Relaxed point defects in GaTaO4 (Pnc2)

Each is one defect in a periodic cell, named by the atoms that it adds and removes. Nearby atoms may have rearranged, and its site needn't be the most stable one. Unless it was free, the lattice is the bulk crystal's, which may come from another functional.

F in place of one O atom (FGa16O63Ta16, charge +1), loosely relaxed in r2SCAN:
96
Lattice="0 9.2737 -5.5755 0 9.2737 5.5755 9.8709 0 -5.5755" pbc="T T T"
O 9.041 8.245 -9.626
Ta 7.424 9.286 -9.183
Ga 9.811 11.71 -8.242
O 8.252 5.925 -8.055
O 6.569 8.008 -8.064
O 8.255 10.566 -8.046
O 8.988 3.376 -6.817
O 5.815 5.893 -6.826
O 4.052 8.03 -6.806
O 8.997 8.031 -6.833
O 5.801 10.535 -6.844
O 8.961 12.698 -6.772
Ta 7.413 6.957 -6.397
Ta 7.375 11.597 -6.375
Ga 4.959 9.295 -5.639
Ga 9.86 9.282 -5.592
Ga 4.929 13.904 -5.56
Ga 9.869 13.924 -5.546
O 8.29 1.037 -5.272
O 6.555 3.587 -5.275
O 3.306 5.685 -5.272
O 8.249 5.671 -5.272
O 6.551 8.234 -5.28
O 3.286 10.303 -5.252
O 8.235 10.321 -5.266
O 1.624 8.27 -5.249
O 6.548 12.866 -5.244
O 8.243 14.963 -5.245
O 8.977 8.2 -4.051
O 5.788 10.326 -4.052
O 4.058 3.571 -4.04
O 9.001 3.56 -4.02
O 5.805 5.691 -4.034
O 4.107 8.154 -4.001
F 0.879 10.396 -3.968
O 4.053 12.841 -4.029
O 8.992 12.854 -4.012
O 5.805 14.974 -4.025
Ta 2.466 4.628 -3.611
Ta 7.396 4.63 -3.621
Ta 2.606 9.171 -3.622
Ta 7.389 9.258 -3.608
Ta 2.47 13.911 -3.604
Ta 7.397 13.91 -3.584
Ga 4.94 2.32 -2.823
Ga 9.858 6.942 -2.826
Ga -0.001 6.964 -2.805
Ga 4.933 11.584 -2.801
Ga 9.859 11.586 -2.792
Ga 4.942 16.234 -2.797
Ga 4.964 6.882 -2.748
O 3.314 1.275 -2.487
O 1.62 3.352 -2.476
O 6.56 3.361 -2.479
O 3.302 5.906 -2.475
O 8.237 5.897 -2.483
O 1.618 8.02 -2.499
O 6.552 7.98 -2.479
O 3.294 10.538 -2.497
O 8.241 10.534 -2.481
O 1.615 12.637 -2.479
O 6.555 12.622 -2.472
O 3.304 15.195 -2.47
O 4.054 8.016 -1.258
O 8.981 7.989 -1.289
O 5.807 10.511 -1.255
O 0.851 10.554 -1.25
O 4.051 12.655 -1.255
O 0.872 1.241 -1.205
O 4.066 3.382 -1.238
O 0.876 5.893 -1.25
O 5.805 5.866 -1.229
O 0.863 15.17 -1.233
Ta 2.479 2.326 -0.836
Ta 2.46 6.948 -0.812
Ta 7.393 6.933 -0.816
Ta 2.47 11.587 -0.817
Ta 7.399 11.577 -0.817
Ta 2.453 16.224 -0.83
Ga 9.835 9.199 -0.109
Ga 0.002 4.627 -0.017
Ga 4.94 9.262 -0.013
Ga 4.934 13.912 -0.026
O 1.623 3.577 0.312
O 3.304 5.68 0.316
O 1.616 8.238 0.299
O 6.576 8.229 0.306
O 3.312 10.31 0.302
O 1.622 12.866 0.308
O 0.874 5.695 1.538
O 4.062 8.208 1.542
O 5.835 10.346 1.525
O 0.883 14.987 1.543
O 0.87 10.337 1.551
Ta 2.463 9.27 1.962
O 1.611 7.997 3.095

F in place of one O atom (FGa16O63Ta16, atomic moments summing to 0.8 μB), loosely relaxed in r2SCAN:
96
Lattice="0 9.2737 -5.5755 0 9.2737 5.5755 9.8709 0 -5.5755" pbc="T T T"
O 8.994 8.198 -9.611
Ta 7.389 9.243 -9.191
Ga 9.865 6.948 -8.378
Ga 9.805 11.531 -8.378
O 8.245 5.905 -8.052
O 6.552 7.981 -8.048
O 8.214 10.514 -8.042
O 8.98 3.372 -6.822
O 5.814 5.876 -6.812
O 4.043 8.024 -6.807
O 8.996 8.019 -6.816
O 5.798 10.524 -6.818
O 8.996 12.632 -6.834
Ta 7.407 6.95 -6.392
Ta 7.39 11.579 -6.391
Ga 9.858 4.619 -5.593
Ga 4.924 9.272 -5.59
Ga 9.858 13.893 -5.582
O 8.238 1.025 -5.269
O 6.554 3.578 -5.265
O 3.315 5.675 -5.258
O 8.238 5.661 -5.264
O 1.619 8.233 -5.27
O 6.551 8.223 -5.268
O 3.309 10.331 -5.251
O 8.248 10.309 -5.267
O 6.558 12.859 -5.265
O 8.236 14.936 -5.264
O 4.051 3.548 -4.046
O 9.001 3.552 -4.017
O 5.808 5.689 -4.029
O 4.06 8.214 -4.019
O 8.99 8.201 -4.033
O 5.805 10.332 -4.032
O 0.854 10.358 -4.03
O 4.063 12.82 -4.029
O 8.986 12.835 -4.036
O 5.804 14.96 -4.028
Ta 2.534 14.015 -3.8
Ta 2.464 4.634 -3.617
Ta 7.397 4.623 -3.613
Ta 2.468 9.287 -3.649
Ta 7.396 9.264 -3.613
Ta 7.391 13.901 -3.597
Ga 4.929 2.307 -2.804
Ga 4.94 6.95 -2.806
Ga 9.855 6.943 -2.797
Ga 4.92 11.582 -2.8
Ga 9.865 11.582 -2.807
Ga 4.923 16.212 -2.773
O 3.311 1.263 -2.477
O 6.555 3.348 -2.479
O 1.608 3.366 -2.484
O 3.317 5.908 -2.497
O 8.237 5.897 -2.479
O 1.602 8.034 -2.485
O 6.563 7.986 -2.48
O 8.241 10.538 -2.482
O 3.257 10.592 -2.473
O 6.547 12.621 -2.475
F 1.601 12.697 -2.464
O 3.302 15.189 -2.448
O 5.808 5.883 -1.252
O 4.075 8.04 -1.264
O 0.877 10.575 -1.262
O 4.056 3.397 -1.249
O 0.865 5.88 -1.24
O 8.988 8.01 -1.244
O 5.795 10.512 -1.246
O 4.039 12.646 -1.237
O 0.849 15.151 -1.23
Ta 2.456 2.316 -0.85
Ta 2.451 6.993 -0.897
Ta 7.406 6.937 -0.826
Ta 2.507 11.543 -0.756
Ta 7.393 11.576 -0.826
Ta 2.454 16.195 -0.832
Ga 4.954 4.63 -0.033
Ga 4.948 9.242 -0.008
Ga 0.004 9.273 -0.003
Ga 9.866 9.267 -0.02
Ga 4.931 13.902 -0.014
O 1.604 3.571 0.307
O 3.347 5.755 0.302
O 1.626 8.244 0.314
O 6.558 8.207 0.311
O 3.34 10.303 0.348
O 1.621 12.869 0.288
O 0.888 10.346 1.528
O 5.81 10.324 1.542
O 0.868 14.973 1.542
O 0.848 5.698 1.557
O 4.066 8.205 1.561
Ta 2.464 9.235 1.985
O 1.598 7.987 3.11
O 0.864 10.514 4.318

F in place of one O atom (FGa16O63Ta16, charge +1), loosely relaxed in HSE06:
96
Lattice="0 9.2737 -5.5755 0 9.2737 5.5755 9.8709 0 -5.5755" pbc="T T T"
O 9.04 8.252 -9.622
Ta 7.427 9.288 -9.19
Ga 9.81 11.717 -8.236
O 8.247 5.925 -8.06
O 6.576 8.01 -8.068
O 8.251 10.567 -8.05
O 8.986 3.371 -6.811
O 5.818 5.9 -6.819
O 4.051 8.025 -6.797
O 8.995 8.026 -6.825
O 5.803 10.542 -6.839
O 8.96 12.693 -6.765
Ta 7.413 6.958 -6.405
Ta 7.375 11.596 -6.382
Ga 4.959 9.298 -5.644
Ga 9.86 9.284 -5.592
Ga 4.927 13.902 -5.56
O 8.283 1.035 -5.28
O 6.56 3.588 -5.279
O 3.299 5.687 -5.274
O 8.243 5.672 -5.277
O 6.554 8.234 -5.284
O 1.627 8.267 -5.254
O 3.281 10.304 -5.256
O 8.227 10.323 -5.269
O 6.553 12.864 -5.247
O 8.237 14.963 -5.25
O 4.056 3.577 -4.032
O 8.998 3.567 -4.011
O 5.807 5.685 -4.027
O 4.103 8.158 -3.991
O 8.976 8.206 -4.044
O 5.79 10.317 -4.045
F 0.884 10.395 -3.96
O 4.052 12.847 -4.019
O 8.99 12.86 -4.008
O 5.806 14.968 -4.019
Ta 2.466 4.627 -3.618
Ta 7.398 4.629 -3.628
Ta 2.601 9.175 -3.63
Ta 7.389 9.258 -3.615
Ta 2.469 13.911 -3.611
Ta 7.397 13.911 -3.591
Ga 4.94 2.32 -2.825
Ga 9.859 6.94 -2.828
Ga 0 6.967 -2.805
Ga 4.933 11.582 -2.8
Ga 9.859 11.587 -2.794
Ga 4.943 16.235 -2.797
Ga 4.964 6.878 -2.747
O 3.309 1.274 -2.49
O 1.625 3.352 -2.48
O 6.566 3.361 -2.481
O 3.297 5.903 -2.477
O 8.231 5.896 -2.487
O 1.626 8.02 -2.502
O 6.557 7.979 -2.483
O 3.29 10.534 -2.498
O 8.236 10.534 -2.486
O 1.62 12.639 -2.481
O 6.56 12.622 -2.476
O 3.299 15.194 -2.473
O 8.979 7.981 -1.287
O 0.872 1.244 -1.198
O 4.063 3.375 -1.229
O 0.877 5.899 -1.242
O 5.807 5.87 -1.222
O 4.054 8.007 -1.248
O 5.811 10.516 -1.246
O 0.852 10.563 -1.242
O 4.051 12.649 -1.246
O 0.867 15.176 -1.226
Ta 2.476 2.324 -0.842
Ta 2.46 6.95 -0.819
Ta 7.393 6.932 -0.822
Ta 2.471 11.587 -0.825
Ta 7.4 11.578 -0.823
Ta 2.454 16.224 -0.836
Ga 9.831 9.195 -0.119
Ga 0.001 4.625 -0.017
Ga 4.942 9.261 -0.012
Ga 0 13.927 0.029
Ga 4.932 13.914 -0.026
O 1.629 3.577 0.308
O 3.298 5.681 0.313
O 1.621 8.238 0.296
O 6.583 8.226 0.303
O 3.307 10.31 0.299
O 1.627 12.865 0.305
O 0.876 5.689 1.544
O 5.839 10.339 1.533
O 4.06 8.214 1.551
O 0.872 10.332 1.559
O 0.883 14.979 1.552
Ta 2.464 9.271 1.957
O 1.617 7.997 3.091

F in place of one O atom (FGa16O63Ta16, atomic moments summing to 0.8 μB), loosely relaxed in HSE06:
96
Lattice="0 9.2737 -5.5755 0 9.2737 5.5755 9.8709 0 -5.5755" pbc="T T T"
O 9.028 8.247 -9.616
Ta 7.423 9.287 -9.182
Ga 9.803 11.725 -8.231
O 8.252 5.926 -8.07
O 6.574 8.006 -8.069
O 8.237 10.569 -8.04
O 8.989 3.368 -6.808
O 5.821 5.896 -6.826
O 4.054 8.005 -6.822
O 8.996 8.029 -6.821
O 5.811 10.522 -6.825
O 8.953 12.69 -6.762
Ta 7.422 6.951 -6.413
Ta 7.361 11.584 -6.373
Ga 4.964 9.247 -5.602
Ga 9.869 9.284 -5.589
O 8.264 1.033 -5.28
O 6.561 3.585 -5.277
O 3.299 5.681 -5.277
O 8.239 5.671 -5.275
O 6.594 8.227 -5.281
O 1.598 8.268 -5.265
O 3.352 10.304 -5.305
O 8.243 10.325 -5.265
O 6.544 12.875 -5.256
O 8.234 14.964 -5.26
O 4.06 3.566 -4.037
O 8.985 3.575 -4.01
O 5.807 5.685 -4.037
O 4.129 8.169 -4.046
O 8.997 8.21 -4.034
O 5.83 10.337 -4.03
O 4.06 12.85 -4.024
O 8.985 12.859 -4.009
O 5.805 14.978 -4.028
F 0.761 10.424 -3.93
Ta 2.565 9.242 -3.667
Ta 2.474 4.626 -3.618
Ta 7.385 4.636 -3.62
Ta 7.404 9.258 -3.611
Ta 2.474 13.921 -3.63
Ta 7.394 13.916 -3.604
Ga 4.937 2.315 -2.816
Ga 4.932 6.936 -2.8
Ga 9.865 6.938 -2.814
Ga 0.021 6.968 -2.804
Ga 4.935 11.588 -2.807
Ga 9.865 11.593 -2.791
Ga 4.934 16.231 -2.796
O 3.308 1.27 -2.497
O 1.63 3.345 -2.482
O 6.561 3.359 -2.477
O 3.318 5.878 -2.486
O 8.232 5.897 -2.486
O 1.643 7.94 -2.479
O 6.564 7.984 -2.487
O 8.248 10.535 -2.477
O 3.289 10.584 -2.503
O 6.567 12.63 -2.479
O 1.615 12.657 -2.482
O 3.293 15.186 -2.476
O 8.968 7.986 -1.286
O 0.873 1.242 -1.19
O 4.064 3.372 -1.241
O 0.863 5.869 -1.224
O 5.803 5.876 -1.244
O 4.069 7.998 -1.23
O 5.812 10.52 -1.242
O 0.857 10.561 -1.236
O 4.063 12.66 -1.24
O 0.867 15.184 -1.224
Ta 2.438 6.976 -0.863
Ta 2.483 2.312 -0.834
Ta 7.373 6.929 -0.831
Ta 2.48 11.59 -0.841
Ta 7.398 11.583 -0.827
Ta 2.461 16.239 -0.823
Ga 9.816 9.197 -0.116
Ga 0.003 4.621 -0.008
Ga 4.908 4.642 -0.006
Ga 4.939 9.257 -0.013
Ga 0.005 13.928 0.021
Ga 4.934 13.917 -0.025
O 1.622 3.553 0.317
O 3.281 5.668 0.29
O 1.622 8.239 0.31
O 6.582 8.226 0.305
O 3.306 10.311 0.294
O 1.629 12.864 0.296
O 5.832 10.336 1.538
O 0.881 14.964 1.549
O 0.869 5.687 1.553
O 4.063 8.215 1.552
O 0.874 10.336 1.567
Ta 2.464 9.264 1.953
O 1.62 7.999 3.096

Cr in place of one Ga atom (CrGa15O64Ta16, charge +3), loosely relaxed in r2SCAN:
96
Lattice="0 9.2737 -5.5755 0 9.2737 5.5755 9.8709 0 -5.5755" pbc="T T T"
O 9.05 8.254 -9.586
Ta 7.407 9.244 -9.153
Ga 9.847 11.599 -8.34
O 8.256 5.921 -8.049
O 6.554 7.996 -8.042
O 8.23 10.549 -8.05
O 9.055 3.299 -6.831
O 5.8 5.895 -6.814
O 4.019 8.035 -6.828
O 8.995 8.012 -6.81
O 5.778 10.549 -6.845
O 8.963 12.692 -6.84
Ta 7.401 6.949 -6.373
Ta 7.385 11.607 -6.401
Ga 4.936 4.637 -5.573
Cr 0.002 9.281 -5.565
Ga 4.915 9.294 -5.607
Ga 9.854 13.94 -5.614
Ga 4.938 13.913 -5.498
O 6.581 3.603 -5.261
O 3.29 5.672 -5.262
O 8.271 5.663 -5.271
O 6.541 8.245 -5.274
O 1.501 8.254 -5.253
O 3.238 10.3 -5.297
O 8.245 10.329 -5.271
O 6.563 12.885 -5.253
O 8.246 15.012 -5.277
O 8.374 1.026 -5.25
O 4.008 8.203 -4.086
O 8.972 12.894 -4.084
O 4.046 3.561 -4.021
O 8.998 3.561 -4.039
O 5.826 5.716 -4.02
O 8.996 8.21 -3.996
O 0.816 10.29 -4.018
O 5.781 10.349 -4.038
O 4.074 12.829 -4.018
O 5.799 14.993 -4.016
Ta 2.44 4.631 -3.608
Ta 7.432 4.646 -3.607
Ta 2.468 9.299 -3.58
Ta 7.384 9.297 -3.642
Ta 2.483 13.88 -3.597
Ta 7.39 13.941 -3.595
Ga 4.972 2.288 -2.873
Ga 4.902 6.984 -2.866
Ga 9.804 11.651 -2.94
Ga 0.022 6.949 -2.765
Ga 4.95 11.594 -2.773
Ga 4.921 16.227 -2.77
O 3.285 1.274 -2.479
O 1.599 3.29 -2.469
O 6.552 3.376 -2.494
O 3.32 5.898 -2.493
O 8.275 5.987 -2.469
O 1.641 7.999 -2.475
O 6.588 8.002 -2.477
O 8.267 10.538 -2.484
O 3.316 10.552 -2.47
O 1.614 12.625 -2.477
O 6.603 12.638 -2.445
O 3.268 15.183 -2.445
O 0.907 5.856 -1.266
O 4.092 7.998 -1.266
O 5.85 10.513 -1.254
O 0.815 15.246 -1.258
O 4.097 3.42 -1.203
O 5.779 5.86 -1.204
O 0.875 10.534 -1.238
O 4.07 12.652 -1.24
O 0.768 1.074 -1.02
O 9.101 8.207 -1.008
Ta 2.585 2.407 -0.87
Ta 7.294 6.873 -0.868
Ta 2.484 6.94 -0.825
Ta 2.469 11.598 -0.799
Ta 7.402 11.596 -0.815
Ta 2.465 16.226 -0.815
Ga 0.017 4.605 -0.04
Ga 0 9.275 -0.018
Ga 4.957 9.254 -0.03
O 1.625 3.534 0.297
O 3.31 5.663 0.323
O 1.625 8.219 0.304
O 6.634 8.251 0.278
O 3.329 10.303 0.301
O 1.601 12.884 0.303
O 0.902 5.654 1.486
O 4.091 8.201 1.54
O 5.865 10.345 1.485
O 0.874 14.989 1.534
O 0.876 10.34 1.579
Ta 2.487 9.252 1.934
Ga 0.069 6.894 2.628
O 1.603 8.009 3.089

Cr in place of one Ga atom (CrGa15O64Ta16, charge +1, atomic moments summing to 1.8 μB), loosely relaxed in r2SCAN:
96
Lattice="0 9.2737 -5.5755 0 9.2737 5.5755 9.8709 0 -5.5755" pbc="T T T"
O 9.032 8.246 -9.631
Ta 7.385 9.286 -9.196
Ga 9.856 11.589 -8.371
O 8.251 5.924 -8.07
O 6.568 7.999 -8.072
O 8.236 10.55 -8.067
O 8.992 3.375 -6.833
O 4.063 8.013 -6.825
O 9.002 8.015 -6.828
O 5.799 10.533 -6.837
O 8.982 12.667 -6.831
Ta 7.406 6.952 -6.401
Ta 7.396 11.598 -6.401
Ga 9.868 4.628 -5.595
Ga 4.936 9.275 -5.607
Ga 9.867 9.271 -5.59
Ga 4.932 13.909 -5.56
Ga 9.867 13.911 -5.594
Cr 0.001 9.273 -5.537
O 6.56 3.598 -5.264
O 3.304 5.667 -5.262
O 8.249 5.678 -5.27
O 1.613 8.232 -5.29
O 6.558 8.231 -5.281
O 3.296 10.305 -5.276
O 8.244 10.315 -5.28
O 6.56 12.875 -5.269
O 8.251 14.975 -5.269
O 0.83 10.286 -4.055
O 8.983 12.852 -4.05
O 4.052 3.563 -4.026
O 8.992 3.566 -4.038
O 5.814 5.703 -4.025
O 4.058 8.192 -4.043
O 8.996 8.21 -4.011
O 5.794 10.339 -4.045
O 4.056 12.839 -4.034
O 5.806 14.975 -4.033
Ta 2.455 4.623 -3.606
Ta 7.411 4.643 -3.608
Ta 2.487 9.25 -3.621
Ta 7.39 9.281 -3.629
Ta 2.465 13.904 -3.606
Ta 7.396 13.911 -3.606
Ga 4.934 2.314 -2.809
Ga 0.008 6.949 -2.797
Ga 4.935 6.949 -2.801
Ga 4.927 11.589 -2.803
Ga 9.839 11.598 -2.823
Ga 4.938 16.227 -2.801
O 3.291 1.264 -2.477
O 1.607 3.321 -2.476
O 6.553 3.369 -2.483
O 3.312 5.895 -2.481
O 8.259 5.942 -2.475
O 1.629 7.987 -2.492
O 6.578 8.002 -2.477
O 3.297 10.54 -2.495
O 8.234 10.55 -2.493
O 1.614 12.613 -2.496
O 6.555 12.634 -2.478
O 3.311 15.177 -2.476
O 0.881 5.872 -1.255
O 4.064 8.005 -1.257
O 0.863 10.524 -1.253
O 5.804 10.524 -1.252
O 0.874 15.162 -1.256
O 4.053 3.379 -1.228
O 5.812 5.89 -1.23
O 9.053 8.07 -1.151
O 4.052 12.652 -1.248
O 5.815 15.16 -1.25
O 0.815 1.188 -1.145
Ta 2.485 2.33 -0.831
Ta 2.466 6.943 -0.825
Ta 7.386 6.942 -0.83
Ta 2.46 11.588 -0.827
Ta 7.39 11.596 -0.829
Ta 2.474 16.214 -0.829
Ga 4.93 9.265 -0.03
Ga 4.934 13.907 -0.013
O 1.61 3.562 0.305
O 3.303 5.665 0.308
O 1.62 8.226 0.295
O 6.567 8.233 0.299
O 3.306 10.309 0.297
O 8.253 10.306 0.285
O 1.615 12.86 0.305
O 0.88 5.689 1.528
O 4.071 8.203 1.533
O 5.81 10.347 1.527
O 0.874 14.972 1.539
O 0.868 10.331 1.567
Ta 2.473 9.261 1.947
Ga 0.022 6.949 2.759
O 1.634 7.988 3.083

Cr in place of one Ga atom (CrGa15O64Ta16, charge -1, atomic moments summing to 3.5 μB), loosely relaxed in r2SCAN:
96
Lattice="0 9.2737 -5.5755 0 9.2737 5.5755 9.8709 0 -5.5755" pbc="T T T"
O 8.987 8.193 -9.595
Ta 7.404 9.288 -9.197
Ga 9.869 11.598 -8.369
O 8.248 5.913 -8.054
O 6.567 7.997 -8.059
O 8.25 10.548 -8.048
O 9.002 3.405 -6.827
O 5.814 5.892 -6.821
O 4.075 8.03 -6.823
O 9 8.021 -6.815
O 5.813 10.528 -6.809
O 8.998 12.655 -6.816
Ta 7.402 6.959 -6.402
Ta 7.404 11.593 -6.394
Ga 4.937 9.272 -5.581
Cr 0 9.275 -5.525
O 6.556 3.606 -5.261
O 3.315 5.669 -5.26
O 8.249 5.685 -5.271
O 6.565 8.233 -5.267
O 3.316 10.317 -5.268
O 8.249 10.316 -5.266
O 6.56 12.868 -5.269
O 8.245 14.944 -5.267
O 8.176 1.071 -5.235
O 1.691 8.204 -5.235
O 4.064 3.566 -4.032
O 9.002 3.577 -4.026
O 5.808 5.71 -4.031
O 4.092 8.224 -4.003
O 8.998 8.206 -4.032
O 5.817 10.344 -4.034
O 0.881 10.352 -4.023
O 4.062 12.841 -4.038
O 8.996 12.842 -4.032
O 5.81 14.98 -4.037
Ta 2.478 4.647 -3.623
Ta 7.394 4.629 -3.624
Ta 2.468 9.258 -3.623
Ta 7.406 9.274 -3.606
Ta 2.469 13.91 -3.612
Ta 7.402 13.913 -3.611
Ga 4.932 2.323 -2.788
Ga 0.002 6.949 -2.793
Ga 9.866 6.947 -2.791
Ga 4.941 6.952 -2.786
Ga 4.93 11.587 -2.801
Ga 4.94 16.234 -2.8
O 3.314 1.274 -2.476
O 1.635 3.37 -2.49
O 6.564 3.357 -2.477
O 3.309 5.917 -2.476
O 8.237 5.906 -2.489
O 1.622 7.999 -2.473
O 6.56 8.002 -2.475
O 8.255 10.545 -2.482
O 3.304 10.55 -2.485
O 1.624 12.634 -2.48
O 6.542 12.645 -2.495
O 3.329 15.177 -2.494
O 0.888 1.276 -1.251
O 4.067 3.39 -1.25
O 0.868 15.144 -1.252
O 0.874 5.893 -1.241
O 5.807 5.885 -1.249
O 4.059 8.019 -1.232
O 8.986 8 -1.249
O 0.87 10.526 -1.241
O 5.795 10.519 -1.249
O 4.057 12.655 -1.246
Ta 2.46 2.316 -0.825
Ta 2.468 6.957 -0.818
Ta 7.413 6.961 -0.823
Ta 2.469 11.589 -0.827
Ta 7.401 11.593 -0.842
Ta 2.471 16.229 -0.841
Ga 0 4.636 -0.011
Ga 4.936 4.637 -0.018
Ga 0 9.275 -0.008
Ga 4.935 9.277 -0.006
Ga 0.001 13.912 -0.01
Ga 4.936 13.911 -0.016
O 1.627 3.605 0.308
O 3.312 5.681 0.307
O 1.621 8.233 0.309
O 6.553 8.23 0.308
O 3.306 10.315 0.308
O 1.622 12.864 0.303
O 0.876 5.708 1.541
O 4.055 8.206 1.543
O 0.873 10.344 1.542
O 0.87 14.972 1.549
O 5.78 10.324 1.573
Ta 2.464 9.276 1.969
Ga 0.007 11.601 2.785
O 1.617 8.003 3.092

Cr in place of one Ga atom (CrGa15O64Ta16, atomic moments summing to 2.7 μB), loosely relaxed in r2SCAN:
96
Lattice="0 9.2737 -5.5755 0 9.2737 5.5755 9.8709 0 -5.5755" pbc="T T T"
Cr 9.867 9.27 -11.078
O 8.997 8.206 -9.611
Ta 7.39 9.279 -9.195
Ga 9.863 11.595 -8.371
O 8.245 5.911 -8.063
O 6.56 7.996 -8.064
O 8.242 10.546 -8.063
O 8.991 3.382 -6.824
O 4.062 8.015 -6.822
O 8.996 8.015 -6.824
O 5.807 10.523 -6.824
O 8.992 12.656 -6.823
Ta 7.402 6.951 -6.403
Ta 7.398 11.589 -6.399
Ga 9.869 4.632 -5.588
Ga 4.937 9.271 -5.593
Ga 9.868 9.27 -5.592
Ga 9.868 13.909 -5.588
O 8.23 1.039 -5.273
O 6.555 3.591 -5.272
O 3.309 5.674 -5.271
O 8.244 5.675 -5.273
O 1.633 8.227 -5.274
O 6.559 8.227 -5.275
O 3.311 10.309 -5.271
O 8.244 10.311 -5.275
O 6.555 12.864 -5.272
O 8.243 14.947 -5.27
O 4.057 3.567 -4.038
O 8.991 3.567 -4.036
O 5.808 5.699 -4.038
O 4.065 8.199 -4.031
O 8.995 8.205 -4.033
O 0.868 10.333 -4.036
O 5.807 10.335 -4.038
O 4.06 12.842 -4.036
O 8.992 12.842 -4.036
O 5.806 14.972 -4.036
Ta 2.467 4.631 -3.612
Ta 7.399 4.636 -3.612
Ta 2.475 9.261 -3.62
Ta 7.401 9.271 -3.614
Ta 2.467 13.905 -3.615
Ta 7.398 13.908 -3.615
Ga 4.927 2.32 -2.795
Ga 0.002 6.944 -2.796
Ga 4.938 6.946 -2.794
Ga 4.932 11.588 -2.806
Ga 9.865 11.587 -2.8
Ga 4.934 16.226 -2.806
O 3.306 1.269 -2.483
O 1.619 3.353 -2.488
O 6.558 3.357 -2.484
O 3.309 5.908 -2.483
O 8.247 5.911 -2.487
O 1.623 7.992 -2.488
O 6.56 7.995 -2.483
O 3.306 10.543 -2.49
O 8.241 10.547 -2.487
O 1.621 12.626 -2.488
O 6.556 12.63 -2.484
O 3.31 15.183 -2.484
O 4.054 3.38 -1.251
O 5.811 5.884 -1.252
O 4.056 12.654 -1.251
O 5.81 15.159 -1.252
O 0.869 1.253 -1.231
O 0.874 5.883 -1.249
O 4.057 8.015 -1.247
O 8.996 8.012 -1.23
O 0.869 10.524 -1.25
O 5.803 10.523 -1.248
O 0.875 15.156 -1.25
Ta 2.453 2.306 -0.826
Ta 2.467 6.951 -0.824
Ta 7.412 6.961 -0.826
Ta 2.464 11.588 -0.828
Ta 7.398 11.59 -0.83
Ta 2.467 16.223 -0.829
Ga 4.933 4.634 -0.024
Ga 4.93 9.27 -0.017
Ga 4.933 13.907 -0.019
O 1.622 3.592 0.305
O 3.309 5.676 0.305
O 1.619 8.228 0.299
O 6.553 8.23 0.304
O 3.305 10.312 0.301
O 1.621 12.863 0.302
O 0.874 5.698 1.54
O 4.058 8.205 1.538
O 0.87 10.335 1.543
O 5.799 10.34 1.545
O 0.874 14.973 1.539
Ta 2.463 9.269 1.961
Ga 0 6.953 2.775
O 1.625 7.991 3.088

Cr in place of one Ga atom (CrGa15O64Ta16, charge +2, atomic moments summing to 0.9 μB), loosely relaxed in r2SCAN:
96
Lattice="0 9.2737 -5.5755 0 9.2737 5.5755 9.8709 0 -5.5755" pbc="T T T"
O 9.05 8.264 -9.588
Ta 7.401 9.267 -9.176
Ga 9.851 11.598 -8.351
O 8.257 5.925 -8.059
O 6.567 8.001 -8.054
O 8.229 10.557 -8.056
O 9.028 3.343 -6.838
O 5.811 5.893 -6.818
O 4.041 8.024 -6.828
O 9.005 8.012 -6.809
O 5.787 10.545 -6.833
O 8.969 12.686 -6.839
Ta 7.407 6.953 -6.386
Ta 7.39 11.602 -6.399
Cr 0.001 9.277 -5.561
Ga 4.925 9.281 -5.601
Ga 9.861 13.927 -5.608
Ga 4.936 13.911 -5.531
O 8.301 1.03 -5.288
O 6.574 3.604 -5.258
O 3.297 5.671 -5.258
O 8.263 5.674 -5.267
O 1.57 8.248 -5.29
O 6.555 8.24 -5.273
O 3.272 10.308 -5.28
O 8.247 10.324 -5.273
O 6.561 12.885 -5.262
O 8.249 14.997 -5.272
O 4.04 8.202 -4.062
O 8.973 12.881 -4.077
O 4.048 3.564 -4.02
O 8.996 3.566 -4.04
O 5.824 5.712 -4.02
O 9.001 8.21 -3.991
O 0.82 10.283 -4.015
O 5.791 10.346 -4.038
O 4.069 12.832 -4.025
O 5.803 14.991 -4.025
Ta 2.447 4.63 -3.604
Ta 7.424 4.646 -3.604
Ta 2.472 9.281 -3.6
Ta 7.39 9.295 -3.632
Ta 2.485 13.887 -3.601
Ta 7.388 13.934 -3.599
Ga 9.813 11.646 -2.904
Ga 4.953 2.301 -2.838
Ga 0.02 6.95 -2.776
Ga 4.92 6.973 -2.836
Ga 4.94 11.59 -2.782
Ga 4.932 16.231 -2.782
O 3.284 1.268 -2.474
O 1.598 3.299 -2.47
O 6.551 3.377 -2.487
O 3.321 5.897 -2.486
O 8.274 5.976 -2.469
O 1.643 7.991 -2.481
O 6.589 8.006 -2.473
O 3.305 10.547 -2.479
O 8.263 10.549 -2.49
O 1.614 12.623 -2.484
O 6.578 12.64 -2.466
O 3.293 15.182 -2.466
O 0.902 5.862 -1.265
O 4.084 8.003 -1.256
O 5.83 10.524 -1.253
O 0.842 15.205 -1.264
O 4.075 3.401 -1.214
O 5.797 5.874 -1.215
O 0.867 10.535 -1.235
O 4.061 12.655 -1.243
O 0.805 1.135 -1.018
O 9.065 8.143 -1.013
Ta 2.541 2.371 -0.846
Ta 2.481 6.946 -0.824
Ta 7.332 6.906 -0.846
Ta 2.464 11.595 -0.811
Ta 7.4 11.604 -0.825
Ta 2.471 16.219 -0.825
Ga 0.01 4.621 -0.033
Ga 0 9.274 -0.009
Ga 4.947 9.268 -0.025
Ga 4.936 13.911 -0.003
O 1.622 3.55 0.303
O 3.31 5.663 0.314
O 1.623 8.224 0.302
O 6.599 8.241 0.295
O 3.315 10.308 0.302
O 1.607 12.875 0.307
O 0.9 5.668 1.496
O 4.081 8.203 1.539
O 5.832 10.347 1.512
O 0.876 14.984 1.534
O 0.871 10.339 1.584
Ta 2.481 9.254 1.943
Ga 0.059 6.9 2.668
O 1.608 7.999 3.084
